Relaxed structures from a DFT study of the bcc W(110) / 7 F atoms per nm² / fcc Cu(111) junction

They can include metastable forms and reference structures, such as a clean host or a free molecule. Learned potentials proposed many of the starting structures, and made any amorphous part.

One of the parted halves (Cu10F7W69), relaxed in r2SCAN with the first 28 atoms held:
86
Lattice="8.8612 0 0 -2.2153 11.2349 0 0 0 33" pbc="T T F"
W 2.215 0 6.5
W 6.646 0 6.5
W 0 1.605 6.5
W 4.431 1.605 6.5
W 2.215 3.21 6.5
W 6.646 3.21 6.5
W 0 4.815 6.5
W 4.431 4.815 6.5
W 2.215 6.42 6.5
W 6.646 6.42 6.5
W 0 8.025 6.5
W 4.431 8.025 6.5
W 2.215 9.63 6.5
W 6.646 9.63 6.5
W 0 0 8.741
W 4.431 0 8.741
W 2.215 1.605 8.741
W 6.646 1.605 8.741
W 0 3.21 8.741
W 4.431 3.21 8.741
W 2.215 4.815 8.741
W 6.646 4.815 8.741
W 0 6.42 8.741
W 4.431 6.42 8.741
W 2.215 8.025 8.741
W 6.646 8.025 8.741
W 0 9.63 8.741
W 4.431 9.63 8.741
W 0 1.6 11
W 4.429 1.605 10.977
W 2.215 3.211 10.983
W 6.643 3.214 10.97
W -0.004 4.815 10.976
W 4.429 4.813 10.977
W 2.214 6.417 10.981
W 6.646 6.428 10.997
W -0.001 8.026 10.988
W 4.433 8.028 10.985
W 2.216 9.628 10.985
W 6.652 9.631 10.986
W -0.001 11.232 10.98
W 4.433 11.232 10.988
W 4.415 0.006 13.184
W 2.226 1.602 13.231
W 6.631 1.582 13.23
W -0.004 3.205 13.196
W 4.431 3.209 13.201
W 2.196 4.829 13.202
W 6.659 4.809 13.197
W 0.01 6.427 13.238
W 4.416 6.435 13.233
W 2.204 8.019 13.188
W 4.481 9.625 13.242
W 6.667 8.027 13.254
W -0.024 9.635 13.257
W -2.187 11.234 13.258
W 2.245 9.632 15.298
W 6.603 0.038 15.378
W -0.002 1.618 15.41
W 2.194 3.183 15.383
W 6.647 3.258 15.397
W -0.05 4.789 15.439
W 4.448 4.805 15.362
W 6.647 6.426 15.411
W 4.381 7.984 15.393
W 4.448 1.554 15.511
W 2.22 6.458 15.513
W 0.09 8.051 15.503
W 0.092 11.224 15.525
F 8.146 0.098 16.729
F 5.92 7.925 16.742
Cu 4.087 3.286 17.399
Cu 1.904 4.633 17.425
Cu 2.435 8.158 17.443
F -0.439 8.283 17.389
F -0.41 11.042 17.419
Cu 2.472 11.083 17.444
Cu 6.172 1.937 17.543
Cu 1.968 1.95 17.505
Cu -0.283 3.321 17.51
Cu 6.386 4.771 17.462
Cu -0.101 6.158 17.46
Cu 3.92 6.061 17.55
F 2.432 9.623 18.679
F 7.574 2.287 18.819
F 5.334 5.666 18.813

One of the parted halves (Cu10F6W69), relaxed in r2SCAN with the first 28 atoms held:
85
Lattice="8.8612 0 0 -2.2153 11.2349 0 0 0 33" pbc="T T F"
W 2.215 0 6.5
W 6.646 0 6.5
W 0 1.605 6.5
W 4.431 1.605 6.5
W 2.215 3.21 6.5
W 6.646 3.21 6.5
W 0 4.815 6.5
W 4.431 4.815 6.5
W 2.215 6.42 6.5
W 6.646 6.42 6.5
W 0 8.025 6.5
W 4.431 8.025 6.5
W 2.215 9.63 6.5
W 6.646 9.63 6.5
W 0 0 8.741
W 4.431 0 8.741
W 2.215 1.605 8.741
W 6.646 1.605 8.741
W 0 3.21 8.741
W 4.431 3.21 8.741
W 2.215 4.815 8.741
W 6.646 4.815 8.741
W 0 6.42 8.741
W 4.431 6.42 8.741
W 2.215 8.025 8.741
W 6.646 8.025 8.741
W 0 9.63 8.741
W 4.431 9.63 8.741
W -0.002 1.599 11
W 4.431 1.605 10.978
W 2.216 3.211 10.978
W 6.644 3.213 10.968
W -0.002 4.815 10.975
W 4.43 4.815 10.978
W 2.215 6.418 10.981
W 6.646 6.431 10.996
W -0.001 8.027 10.987
W 4.433 8.029 10.985
W 2.215 9.629 10.986
W 6.652 9.63 10.988
W -0.001 11.231 10.983
W 4.432 11.231 10.989
W 4.413 0.006 13.192
W 2.226 1.605 13.23
W 6.634 1.585 13.236
W 0.006 3.204 13.185
W 4.427 3.206 13.191
W 2.203 4.828 13.2
W 6.66 4.81 13.196
W 0.004 6.43 13.231
W 4.424 6.436 13.232
W 2.205 8.022 13.187
W 4.479 9.628 13.245
W 0.029 0.001 13.264
W 6.667 8.026 13.255
W -0.024 9.635 13.26
W 2.241 9.63 15.307
W 6.597 0.042 15.397
W 0.003 1.612 15.419
W 2.2 3.189 15.382
W 6.675 3.241 15.356
W -0.035 4.789 15.425
W 4.468 4.809 15.378
W 6.639 6.418 15.445
W 4.385 8.002 15.387
W 4.433 1.554 15.502
W 2.21 6.476 15.477
W 0.092 8.037 15.514
W 0.09 11.224 15.533
F 8.15 0.107 16.742
F 5.927 7.989 16.73
Cu 4.119 3.367 17.423
Cu 1.899 4.677 17.413
Cu 6.305 4.734 17.427
F -0.418 8.256 17.406
F -0.396 11.028 17.426
Cu 6.162 1.948 17.524
Cu 2.024 1.964 17.497
Cu -0.285 3.343 17.506
Cu 3.957 6.007 17.502
Cu -0.229 6.099 17.472
Cu 2.466 8.1 17.452
Cu 2.473 11.09 17.452
F 2.44 9.597 18.657
F 7.552 2.316 18.815

One of the parted halves (Cu72F), relaxed in r2SCAN with the first 36 atoms held:
73
Lattice="8.8612 0 0 -2.2153 11.2349 0 0 0 33" pbc="T T F"
Cu 4.019 0.9 23.833
Cu 8.45 0.9 23.833
Cu 1.804 2.148 23.833
Cu 6.234 2.148 23.833
Cu -0.412 3.396 23.833
Cu 4.019 3.396 23.833
Cu 1.804 4.645 23.833
Cu 6.234 4.645 23.833
Cu -0.412 5.893 23.833
Cu 4.019 5.893 23.833
Cu 1.804 7.141 23.833
Cu 6.234 7.141 23.833
Cu -0.412 8.39 23.833
Cu 4.019 8.39 23.833
Cu 1.804 9.638 23.833
Cu 6.234 9.638 23.833
Cu -0.412 10.886 23.833
Cu 4.019 10.886 23.833
Cu 1.037 0.9 25.898
Cu 5.467 0.9 25.898
Cu 3.252 2.148 25.898
Cu 7.683 2.148 25.898
Cu 1.037 3.396 25.898
Cu 5.467 3.396 25.898
Cu 3.252 4.645 25.898
Cu 7.683 4.645 25.898
Cu 1.037 5.893 25.898
Cu 5.467 5.893 25.898
Cu -1.179 7.141 25.898
Cu 3.252 7.141 25.898
Cu 1.037 8.39 25.898
Cu 5.467 8.39 25.898
Cu -1.179 9.638 25.898
Cu 3.252 9.638 25.898
Cu 1.037 10.886 25.898
Cu 5.467 10.886 25.898
F 1.878 4.631 18.331
Cu 1.12 0.864 19.746
Cu 5.557 0.881 19.743
Cu 7.752 2.124 19.745
Cu 1.081 3.323 19.697
Cu 5.565 3.371 19.747
Cu 3.417 4.634 19.692
Cu 1.081 5.946 19.697
Cu 5.564 5.898 19.746
Cu -1.11 7.145 19.749
Cu 1.122 8.404 19.748
Cu 5.556 8.389 19.742
Cu -1.097 9.629 19.745
Cu 3.336 9.637 19.74
Cu 1.119 10.869 19.743
Cu 5.551 10.872 19.742
Cu 3.358 2.099 19.767
Cu 7.729 4.635 19.768
Cu 3.358 7.17 19.767
Cu 2.569 0.888 21.79
Cu 7.002 0.885 21.79
Cu 0.366 2.15 21.761
Cu 4.79 2.136 21.791
Cu 2.57 3.391 21.762
Cu 7.007 3.383 21.796
Cu 0.367 4.635 21.765
Cu 4.772 4.634 21.762
Cu 2.57 5.877 21.763
Cu 7.006 5.883 21.796
Cu 0.365 7.119 21.762
Cu 4.79 7.13 21.792
Cu 2.568 8.38 21.79
Cu 7.001 8.381 21.792
Cu 0.351 9.629 21.791
Cu 4.784 9.628 21.785
Cu -1.864 10.875 21.79
Cu 2.569 10.873 21.787

One of the parted halves (Cu9F7W69), relaxed in r2SCAN with the first 28 atoms held:
85
Lattice="8.8612 0 0 -2.2153 11.2349 0 0 0 33" pbc="T T F"
W 2.215 0 6.5
W 6.646 0 6.5
W 0 1.605 6.5
W 4.431 1.605 6.5
W 2.215 3.21 6.5
W 6.646 3.21 6.5
W 0 4.815 6.5
W 4.431 4.815 6.5
W 2.215 6.42 6.5
W 6.646 6.42 6.5
W 0 8.025 6.5
W 4.431 8.025 6.5
W 2.215 9.63 6.5
W 6.646 9.63 6.5
W 0 0 8.741
W 4.431 0 8.741
W 2.215 1.605 8.741
W 6.646 1.605 8.741
W 0 3.21 8.741
W 4.431 3.21 8.741
W 2.215 4.815 8.741
W 6.646 4.815 8.741
W 0 6.42 8.741
W 4.431 6.42 8.741
W 2.215 8.025 8.741
W 6.646 8.025 8.741
W 0 9.63 8.741
W 4.431 9.63 8.741
W 2.212 0 10.979
W 6.646 0.001 10.981
W 0.002 1.6 10.996
W 4.427 1.61 10.976
W 2.215 3.213 10.987
W 6.646 3.212 10.972
W -0.001 4.816 10.978
W 4.428 4.815 10.989
W 2.218 6.415 10.985
W 6.647 6.427 10.999
W 0.002 8.022 10.984
W 4.434 8.023 10.983
W 2.217 9.627 10.981
W 6.646 9.629 10.986
W 4.422 0.013 13.187
W 2.218 1.581 13.238
W 6.628 1.6 13.207
W -0.012 3.212 13.194
W 4.437 3.216 13.205
W 2.204 4.806 13.228
W 6.658 4.813 13.205
W 0.022 6.43 13.234
W 2.229 8.011 13.194
W -0.026 9.637 13.218
W 4.468 9.629 13.23
W 4.429 6.445 13.252
W 6.649 8.03 13.253
W -2.214 11.232 13.255
W 2.227 9.637 15.274
W -0.034 1.637 15.406
W 2.23 3.152 15.373
W 6.65 3.211 15.397
W -0.034 4.782 15.442
W 4.423 4.822 15.387
W 6.705 6.407 15.421
W 0.043 8.131 15.402
W 4.41 11.187 15.411
W 4.42 1.512 15.487
W 2.266 6.528 15.518
W 4.475 8.039 15.508
W -0.023 11.228 15.511
F -0.82 9.469 16.618
F 5.228 9.919 16.673
F 5.927 7.614 16.936
F 0.828 0.583 16.963
Cu 4.109 3.208 17.35
Cu 1.944 4.686 17.342
Cu 0.113 6.334 17.335
Cu 2.259 11.127 17.441
Cu 6.262 1.81 17.469
Cu -0.33 3.404 17.512
Cu 6.289 4.701 17.453
Cu 2.156 8.119 17.464
Cu 3.9 6.106 17.601
F 2.172 9.638 18.636
F 7.614 2.255 18.78
F 5.27 5.559 18.853

One of the parted halves (Cu73), relaxed in r2SCAN with the first 36 atoms held:
73
Lattice="8.8612 0 0 -2.2153 11.2349 0 0 0 33" pbc="T T F"
Cu 4.019 0.9 23.833
Cu 8.45 0.9 23.833
Cu 1.804 2.148 23.833
Cu 6.234 2.148 23.833
Cu -0.412 3.396 23.833
Cu 4.019 3.396 23.833
Cu 1.804 4.645 23.833
Cu 6.234 4.645 23.833
Cu -0.412 5.893 23.833
Cu 4.019 5.893 23.833
Cu 1.804 7.141 23.833
Cu 6.234 7.141 23.833
Cu -0.412 8.39 23.833
Cu 4.019 8.39 23.833
Cu 1.804 9.638 23.833
Cu 6.234 9.638 23.833
Cu -0.412 10.886 23.833
Cu 4.019 10.886 23.833
Cu 1.037 0.9 25.898
Cu 5.467 0.9 25.898
Cu 3.252 2.148 25.898
Cu 7.683 2.148 25.898
Cu 1.037 3.396 25.898
Cu 5.467 3.396 25.898
Cu 3.252 4.645 25.898
Cu 7.683 4.645 25.898
Cu 1.037 5.893 25.898
Cu 5.467 5.893 25.898
Cu -1.179 7.141 25.898
Cu 3.252 7.141 25.898
Cu 1.037 8.39 25.898
Cu 5.467 8.39 25.898
Cu -1.179 9.638 25.898
Cu 3.252 9.638 25.898
Cu 1.037 10.886 25.898
Cu 5.467 10.886 25.898
Cu 1.92 2.132 17.926
Cu 1.105 0.865 19.739
Cu 5.565 0.885 19.737
Cu 7.778 2.136 19.72
Cu 1.107 3.407 19.737
Cu 5.566 3.386 19.737
Cu 3.33 4.625 19.71
Cu 7.762 4.641 19.738
Cu 1.116 5.893 19.735
Cu 5.547 5.882 19.737
Cu -1.099 7.131 19.738
Cu 3.334 7.127 19.737
Cu 1.119 8.383 19.734
Cu 5.546 8.374 19.74
Cu -1.1 9.616 19.736
Cu 3.33 9.624 19.736
Cu 1.114 10.885 19.707
Cu 5.546 10.865 19.739
Cu 3.381 2.138 19.754
Cu 2.572 0.89 21.794
Cu 7.009 0.89 21.778
Cu 0.36 2.138 21.792
Cu 4.789 2.137 21.785
Cu 2.572 3.386 21.794
Cu 7.01 3.384 21.778
Cu 0.36 4.633 21.778
Cu 4.781 4.63 21.772
Cu 2.571 5.877 21.773
Cu 6.999 5.882 21.783
Cu 0.355 7.134 21.782
Cu 4.784 7.129 21.783
Cu 2.57 8.378 21.781
Cu 7 8.379 21.784
Cu 0.356 9.635 21.772
Cu 4.783 9.627 21.783
Cu -1.856 10.879 21.78
Cu 2.566 10.878 21.771

One of the parted halves (Cu10F7W69), relaxed in r2SCAN with the first 28 atoms held:
86
Lattice="8.8612 0 0 -2.2153 11.2349 0 0 0 33" pbc="T T F"
W 2.215 0 6.5
W 6.646 0 6.5
W 0 1.605 6.5
W 4.431 1.605 6.5
W 2.215 3.21 6.5
W 6.646 3.21 6.5
W 0 4.815 6.5
W 4.431 4.815 6.5
W 2.215 6.42 6.5
W 6.646 6.42 6.5
W 0 8.025 6.5
W 4.431 8.025 6.5
W 2.215 9.63 6.5
W 6.646 9.63 6.5
W 0 0 8.741
W 4.431 0 8.741
W 2.215 1.605 8.741
W 6.646 1.605 8.741
W 0 3.21 8.741
W 4.431 3.21 8.741
W 2.215 4.815 8.741
W 6.646 4.815 8.741
W 0 6.42 8.741
W 4.431 6.42 8.741
W 2.215 8.025 8.741
W 6.646 8.025 8.741
W 0 9.63 8.741
W 4.431 9.63 8.741
W 6.649 0.001 10.983
W 0.001 1.602 10.999
W 4.431 1.608 10.979
W 2.218 3.214 10.982
W 6.645 3.21 10.979
W 0 4.815 10.979
W 4.428 4.811 10.982
W 2.215 6.418 10.979
W 6.645 6.423 10.999
W -0.003 8.025 10.983
W 4.431 8.027 10.982
W 2.215 9.63 10.98
W 6.646 9.63 10.984
W 0 11.233 10.982
W 4.447 0.008 13.181
W 8.846 0.002 13.25
W 2.23 1.593 13.232
W 6.638 1.599 13.235
W -0.013 3.209 13.203
W 4.45 3.209 13.214
W 2.196 4.817 13.214
W 6.659 4.816 13.203
W 0.008 6.426 13.236
W 4.416 6.433 13.233
W 2.199 8.017 13.181
W 6.662 8.023 13.249
W -0.035 9.636 13.238
W 4.466 9.624 13.237
W 2.216 9.63 15.294
W 2.276 0.03 15.379
W 0.003 1.604 15.411
W 2.199 3.208 15.37
W 4.448 4.818 15.37
W 6.644 6.422 15.411
W 4.371 7.995 15.379
W 4.422 1.535 15.517
W 6.684 3.232 15.453
W -0.036 4.795 15.453
W 2.226 6.491 15.517
W 0.065 8.083 15.497
W 4.367 11.177 15.497
F 0.724 0.082 16.724
F 5.926 7.946 16.722
F -0.485 8.395 17.343
F 4.919 10.861 17.34
Cu 4.49 3.278 17.374
Cu 2.16 4.748 17.374
Cu 6.524 1.818 17.453
Cu 2.517 1.858 17.542
Cu -0.005 3.271 17.487
Cu 6.651 4.757 17.488
Cu 0.123 6.209 17.455
Cu 4.131 6.168 17.543
Cu 2.42 8.155 17.455
Cu 2.009 11.105 17.455
F 2.214 9.63 18.662
F 1.076 2.271 18.765
F 5.573 5.76 18.766

One of the parted halves (Cu72), relaxed in r2SCAN with the first 36 atoms held:
72
Lattice="8.8612 0 0 -2.2153 11.2349 0 0 0 33" pbc="T T F"
Cu 4.019 0.9 23.833
Cu 8.45 0.9 23.833
Cu 1.804 2.148 23.833
Cu 6.234 2.148 23.833
Cu -0.412 3.396 23.833
Cu 4.019 3.396 23.833
Cu 1.804 4.645 23.833
Cu 6.234 4.645 23.833
Cu -0.412 5.893 23.833
Cu 4.019 5.893 23.833
Cu 1.804 7.141 23.833
Cu 6.234 7.141 23.833
Cu -0.412 8.39 23.833
Cu 4.019 8.39 23.833
Cu 1.804 9.638 23.833
Cu 6.234 9.638 23.833
Cu -0.412 10.886 23.833
Cu 4.019 10.886 23.833
Cu 1.037 0.9 25.898
Cu 5.467 0.9 25.898
Cu 3.252 2.148 25.898
Cu 7.683 2.148 25.898
Cu 1.037 3.396 25.898
Cu 5.467 3.396 25.898
Cu 3.252 4.645 25.898
Cu 7.683 4.645 25.898
Cu 1.037 5.893 25.898
Cu 5.467 5.893 25.898
Cu -1.179 7.141 25.898
Cu 3.252 7.141 25.898
Cu 1.037 8.39 25.898
Cu 5.467 8.39 25.898
Cu -1.179 9.638 25.898
Cu 3.252 9.638 25.898
Cu 1.037 10.886 25.898
Cu 5.467 10.886 25.898
Cu 1.121 0.888 19.739
Cu 5.552 0.888 19.739
Cu 3.336 2.137 19.739
Cu 7.767 2.137 19.739
Cu 1.121 3.385 19.739
Cu 5.552 3.385 19.739
Cu 3.337 4.633 19.739
Cu 7.767 4.633 19.739
Cu 1.121 5.882 19.739
Cu 5.552 5.881 19.739
Cu -1.094 7.13 19.739
Cu 3.337 7.13 19.739
Cu 1.121 8.378 19.739
Cu 5.552 8.378 19.739
Cu -1.094 9.627 19.739
Cu 3.336 9.627 19.739
Cu 1.121 10.875 19.739
Cu 5.552 10.875 19.739
Cu 2.572 0.889 21.782
Cu 7.003 0.889 21.782
Cu 0.357 2.137 21.782
Cu 4.787 2.137 21.782
Cu 2.572 3.385 21.782
Cu 7.003 3.386 21.782
Cu 0.357 4.634 21.783
Cu 4.787 4.634 21.783
Cu 2.572 5.882 21.782
Cu 7.003 5.882 21.782
Cu 0.356 7.131 21.782
Cu 4.787 7.13 21.783
Cu 2.572 8.378 21.782
Cu 7.002 8.379 21.783
Cu 0.357 9.627 21.782
Cu 4.787 9.627 21.782
Cu -1.859 10.876 21.782
Cu 2.572 10.875 21.783

One of the parted halves (Cu10F6W69), relaxed in r2SCAN with the first 28 atoms held:
85
Lattice="8.8612 0 0 -2.2153 11.2349 0 0 0 33" pbc="T T F"
W 2.215 0 6.5
W 6.646 0 6.5
W 0 1.605 6.5
W 4.431 1.605 6.5
W 2.215 3.21 6.5
W 6.646 3.21 6.5
W 0 4.815 6.5
W 4.431 4.815 6.5
W 2.215 6.42 6.5
W 6.646 6.42 6.5
W 0 8.025 6.5
W 4.431 8.025 6.5
W 2.215 9.63 6.5
W 6.646 9.63 6.5
W 0 0 8.741
W 4.431 0 8.741
W 2.215 1.605 8.741
W 6.646 1.605 8.741
W 0 3.21 8.741
W 4.431 3.21 8.741
W 2.215 4.815 8.741
W 6.646 4.815 8.741
W 0 6.42 8.741
W 4.431 6.42 8.741
W 2.215 8.025 8.741
W 6.646 8.025 8.741
W 0 9.63 8.741
W 4.431 9.63 8.741
W 0 1.597 10.995
W 4.431 1.605 10.979
W 2.216 3.209 10.979
W 6.646 3.213 10.969
W 0.001 4.814 10.976
W 4.428 4.815 10.973
W 2.214 6.42 10.98
W 6.648 6.428 10.996
W -0.002 8.03 10.986
W 4.435 8.028 10.984
W 2.216 9.629 10.99
W 6.653 9.631 10.997
W -0.002 11.229 10.983
W 4.435 11.231 10.987
W 4.415 0.012 13.186
W 2.215 1.6 13.216
W 6.649 1.59 13.223
W -0.001 3.203 13.193
W 4.438 3.201 13.196
W 2.215 4.829 13.201
W 6.648 4.816 13.189
W 0 6.43 13.226
W 4.433 6.43 13.219
W 2.205 8.013 13.185
W 0.035 0 13.265
W 6.674 8.023 13.261
W -0.01 9.63 13.283
W 4.469 9.628 13.256
W 6.614 0.033 15.377
W 4.422 1.541 15.414
W 0 1.608 15.442
W 2.21 3.187 15.373
W 6.67 3.238 15.411
W -0.024 4.813 15.379
W 4.465 4.819 15.413
W 6.639 6.417 15.439
W 2.217 6.478 15.428
W 4.395 7.994 15.379
W 2.249 9.629 15.375
W 2.318 0.007 15.557
W 0.118 8.027 15.551
F 8.136 0.067 16.745
F 5.923 7.957 16.739
Cu 4.079 3.358 17.405
Cu 1.865 4.635 17.391
F -0.418 8.189 17.442
F -0.408 11.076 17.448
Cu 1.87 2.023 17.519
Cu 6.199 2.021 17.548
Cu -0.334 3.394 17.458
Cu 6.306 4.653 17.474
Cu -0.303 6.03 17.494
Cu 2.655 8.28 17.461
Cu 2.668 10.981 17.459
Cu 3.962 5.977 17.586
F 5.555 0.805 18.904
F 3.345 7.248 18.91

One of the parted halves (Cu72F), relaxed in r2SCAN with the first 36 atoms held:
73
Lattice="8.8612 0 0 -2.2153 11.2349 0 0 0 33" pbc="T T F"
Cu 4.019 0.9 23.833
Cu 8.45 0.9 23.833
Cu 1.804 2.148 23.833
Cu 6.234 2.148 23.833
Cu -0.412 3.396 23.833
Cu 4.019 3.396 23.833
Cu 1.804 4.645 23.833
Cu 6.234 4.645 23.833
Cu -0.412 5.893 23.833
Cu 4.019 5.893 23.833
Cu 1.804 7.141 23.833
Cu 6.234 7.141 23.833
Cu -0.412 8.39 23.833
Cu 4.019 8.39 23.833
Cu 1.804 9.638 23.833
Cu 6.234 9.638 23.833
Cu -0.412 10.886 23.833
Cu 4.019 10.886 23.833
Cu 1.037 0.9 25.898
Cu 5.467 0.9 25.898
Cu 3.252 2.148 25.898
Cu 7.683 2.148 25.898
Cu 1.037 3.396 25.898
Cu 5.467 3.396 25.898
Cu 3.252 4.645 25.898
Cu 7.683 4.645 25.898
Cu 1.037 5.893 25.898
Cu 5.467 5.893 25.898
Cu -1.179 7.141 25.898
Cu 3.252 7.141 25.898
Cu 1.037 8.39 25.898
Cu 5.467 8.39 25.898
Cu -1.179 9.638 25.898
Cu 3.252 9.638 25.898
Cu 1.037 10.886 25.898
Cu 5.467 10.886 25.898
F 6.309 9.624 18.328
Cu 5.536 0.903 19.749
Cu 3.34 2.147 19.742
Cu 7.766 2.161 19.747
Cu 1.121 3.395 19.74
Cu 5.549 3.387 19.744
Cu 3.336 4.631 19.742
Cu 7.765 4.627 19.742
Cu 1.127 5.874 19.743
Cu 5.55 5.857 19.746
Cu 3.322 7.117 19.745
Cu 5.512 8.315 19.696
Cu 1.135 8.364 19.746
Cu -1.013 9.627 19.693
Cu 1.133 10.891 19.746
Cu 5.511 10.938 19.696
Cu 1.142 0.928 19.766
Cu -1.072 7.092 19.767
Cu 3.298 9.628 19.767
Cu 2.575 0.889 21.791
Cu 7.012 0.877 21.762
Cu 0.353 2.139 21.79
Cu 4.785 2.139 21.791
Cu 2.569 3.386 21.786
Cu 6.996 3.388 21.791
Cu 0.353 4.633 21.786
Cu 4.782 4.633 21.791
Cu 2.571 5.878 21.79
Cu 6.999 5.882 21.789
Cu 0.359 7.13 21.79
Cu 4.797 7.143 21.762
Cu 2.576 8.376 21.795
Cu 7 8.385 21.762
Cu 0.342 9.627 21.761
Cu 4.798 9.627 21.764
Cu -1.861 10.871 21.762
Cu 2.575 10.876 21.797

One of the parted halves (Cu10F5W69), relaxed in r2SCAN with the first 28 atoms held:
84
Lattice="8.8612 0 0 -2.2153 11.2349 0 0 0 33" pbc="T T F"
W 2.215 0 6.5
W 6.646 0 6.5
W 0 1.605 6.5
W 4.431 1.605 6.5
W 2.215 3.21 6.5
W 6.646 3.21 6.5
W 0 4.815 6.5
W 4.431 4.815 6.5
W 2.215 6.42 6.5
W 6.646 6.42 6.5
W 0 8.025 6.5
W 4.431 8.025 6.5
W 2.215 9.63 6.5
W 6.646 9.63 6.5
W 0 0 8.741
W 4.431 0 8.741
W 2.215 1.605 8.741
W 6.646 1.605 8.741
W 0 3.21 8.741
W 4.431 3.21 8.741
W 2.215 4.815 8.741
W 6.646 4.815 8.741
W 0 6.42 8.741
W 4.431 6.42 8.741
W 2.215 8.025 8.741
W 6.646 8.025 8.741
W 0 9.63 8.741
W 4.431 9.63 8.741
W -0.002 1.597 10.999
W 4.43 1.604 10.979
W 2.218 3.21 10.978
W 6.645 3.212 10.969
W -0.001 4.816 10.973
W 4.43 4.815 10.974
W 2.213 6.42 10.981
W 6.646 6.43 10.997
W -0.002 8.03 10.987
W 4.433 8.029 10.988
W 2.214 9.63 10.987
W 6.651 9.631 10.99
W -0.002 11.231 10.984
W 4.432 11.23 10.99
W 4.411 0.004 13.192
W 2.218 1.604 13.227
W 6.638 1.585 13.235
W 0.005 3.204 13.184
W 4.431 3.206 13.193
W 2.209 4.827 13.192
W 6.653 4.814 13.184
W 0.003 6.429 13.231
W 4.423 6.433 13.232
W 2.204 8.024 13.192
W 4.478 9.628 13.246
W 0.029 0.001 13.266
W 6.668 8.022 13.265
W -0.026 9.632 13.263
W 2.238 9.631 15.311
W 6.597 0.031 15.389
W -0.01 1.613 15.447
W 2.202 3.193 15.378
W 6.697 3.245 15.37
W -0.017 4.821 15.378
W 4.472 4.8 15.378
W 6.631 6.418 15.446
W 4.382 7.996 15.393
W 4.414 1.539 15.473
W 2.213 6.479 15.477
W 0.091 8.03 15.529
W 0.085 11.232 15.542
F 8.144 0.053 16.739
F 5.927 7.974 16.744
Cu 4.093 3.342 17.424
Cu -0.319 3.385 17.447
Cu 1.88 4.663 17.418
F -0.402 8.227 17.428
F -0.407 11.038 17.433
Cu 1.921 2.003 17.509
Cu 6.164 2.004 17.468
Cu 6.306 4.65 17.454
Cu 3.947 5.988 17.502
Cu -0.256 6.055 17.48
Cu 2.492 8.115 17.454
Cu 2.503 11.133 17.457
F 2.478 9.623 18.651

One of the parted halves (Cu72F2), relaxed in r2SCAN with the first 36 atoms held:
74
Lattice="8.8612 0 0 -2.2153 11.2349 0 0 0 33" pbc="T T F"
Cu 4.019 0.9 23.833
Cu 8.45 0.9 23.833
Cu 1.804 2.148 23.833
Cu 6.234 2.148 23.833
Cu -0.412 3.396 23.833
Cu 4.019 3.396 23.833
Cu 1.804 4.645 23.833
Cu 6.234 4.645 23.833
Cu -0.412 5.893 23.833
Cu 4.019 5.893 23.833
Cu 1.804 7.141 23.833
Cu 6.234 7.141 23.833
Cu -0.412 8.39 23.833
Cu 4.019 8.39 23.833
Cu 1.804 9.638 23.833
Cu 6.234 9.638 23.833
Cu -0.412 10.886 23.833
Cu 4.019 10.886 23.833
Cu 1.037 0.9 25.898
Cu 5.467 0.9 25.898
Cu 3.252 2.148 25.898
Cu 7.683 2.148 25.898
Cu 1.037 3.396 25.898
Cu 5.467 3.396 25.898
Cu 3.252 4.645 25.898
Cu 7.683 4.645 25.898
Cu 1.037 5.893 25.898
Cu 5.467 5.893 25.898
Cu -1.179 7.141 25.898
Cu 3.252 7.141 25.898
Cu 1.037 8.39 25.898
Cu 5.467 8.39 25.898
Cu -1.179 9.638 25.898
Cu 3.252 9.638 25.898
Cu 1.037 10.886 25.898
Cu 5.467 10.886 25.898
F 7.005 3.381 18.287
F 6.315 9.629 18.326
Cu 7.808 2.12 19.704
Cu 5.493 3.387 19.695
Cu 7.799 4.672 19.696
Cu 5.513 8.327 19.703
Cu 1.137 8.368 19.749
Cu -1.013 9.625 19.695
Cu 5.51 10.914 19.707
Cu 1.155 0.913 19.776
Cu 5.519 0.868 19.771
Cu 3.333 2.139 19.753
Cu 1.161 3.395 19.764
Cu 3.328 4.64 19.753
Cu 1.138 5.887 19.752
Cu 5.533 5.891 19.772
Cu -1.067 7.114 19.777
Cu 3.322 7.124 19.753
Cu 3.298 9.622 19.771
Cu 1.131 10.884 19.75
Cu 7.018 0.887 21.748
Cu 2.577 0.887 21.802
Cu 0.342 2.139 21.775
Cu 4.796 2.147 21.779
Cu 2.568 3.385 21.802
Cu 6.998 3.387 21.767
Cu 0.342 4.632 21.771
Cu 4.793 4.622 21.778
Cu 2.573 5.878 21.801
Cu 7.007 5.872 21.776
Cu 0.362 7.135 21.798
Cu 4.796 7.145 21.774
Cu 2.574 8.375 21.799
Cu 6.996 8.385 21.769
Cu 0.339 9.627 21.762
Cu 4.794 9.628 21.774
Cu -1.861 10.867 21.769
Cu 2.574 10.874 21.806
